Crystal record: BiMnF6 (R-3)

BiMnF6 was derived from BiRuF6 (R-3; itself a constructed crystal) by replacing Ru by Mn.

The geometry is from r2SCAN (VASP, 520 eV cutoff) under symmetry constraints. Values from PBEsol (VASP) follow a separate relaxation.

Computing times, on virtual CPUs of a shared Intel Xeon server
Method | k-points | One run
r2SCAN (VASP) | 9×9×9 | not given
r2SCAN (GPAW) | 9×9×9 | 14 min on 8 CPUs
PBEsol (VASP) | 9×9×9 | not given
HSE06 (VASP) | 5×5×5 | not given
PBEsol+DMFT (w2dynamics) | 8×8×8 | not given
One run is the wall time to compute the 8-atom cell from scratch, at fixed geometry with those k-points, plus any analysis of its bands, orbitals and charges, which differs between methods. DMFT's k-points and times are for primitive cells, which can have fewer atoms, and one run covers its bands and all the iterations of its loop.

A machine-learned potential finds that this structure, once disturbed, distorts and gains at least 20 meV per atom. r2SCAN often misses the gap of magnetic compounds like this one. The formation energy's elemental references include antiferromagnetic fcc Mn. The density of states is a broadened average over interpolated bands, and can be 20% or more from the value at the Fermi level itself. The spins were started parallel, and another order may lie lower.

data_BiMnF6
_symmetry_space_group_name_H-M 'R-3'
_symmetry_Int_Tables_number 148
_cell_length_a 5.35
_cell_length_b 5.35
_cell_length_c 14.763
_cell_angle_alpha 90
_cell_angle_beta 90
_cell_angle_gamma 120
loop_
_atom_site_label
_atom_site_fract_x
_atom_site_fract_y
_atom_site_fract_z
F1 0.0317 0.3835 0.2434
Mn1 0 0 0.5
Bi1 0 0 0

Formation energy (eV/atom): r2SCAN gives −2.653, PBEsol gives −2.377
Spin moment per atom (μB): r2SCAN gives 0.50, PBEsol gives 0.50
Volume per atom (Å³): r2SCAN gives 15.25, PBEsol gives 17.28
Density of states at E_F (states/eV per atom): r2SCAN gives 0.41, PBEsol gives 0.32

It has no band gap in r2SCAN, and the states at the Fermi level are mainly Mn d and F p. The machine-learned potential MACE-MPA-0 has no result, as it relaxes the crystal to another structure. Dynamical mean-field theory (PBEsol+DMFT in w2dynamics; U = 6.8 eV and J = 0.76 eV on Mn d; a static U of 12 eV on F p) describes the paramagnet at 600 K. Such results depend on U and J, and a gap is typically 0.6 eV off. The paramagnet is an insulator, whose states are 70% Mn d just below the gap and 84% just above. It has a gap of about 2.2 eV and unscreened d moments of up to 3.9 μB.